Relaxed structures: CaTiAsBr

In CaTiAsBr, every Ti atom was replaced by V, Mn, Zr or Hf. Each began in the structure of CaTiAsBr, and the atoms and the lattice relaxed within its symmetry.

CaTiAsBr (Pmm2), spin-polarized, unstable to distortion according to a learned potential, relaxed in PBEsol:
{"group": "Pmm2", "cell": {"a": 4.13, "b": 5.348, "c": 4.078}, "sites": [["As", "1b", 0, 0.5, 0.5531], ["Br", "1c", 0.5, 0, 0.098], ["Ca", "1d", 0.5, 0.5, 0.0489], ["Ti", "1a", 0, 0, 0.5362]]}

CaHfAsBr (Pmm2), held on the lattice of CaTiAsBr, relaxed in PBEsol:
{"group": "Pmm2", "cell": {"a": 4.13, "b": 5.348, "c": 4.078}, "sites": [["As", "1b", 0, 0.5, 0.5493], ["Br", "1c", 0.5, 0, 0.0958], ["Ca", "1d", 0.5, 0.5, 0.0451], ["Hf", "1a", 0, 0, 0.546]]}
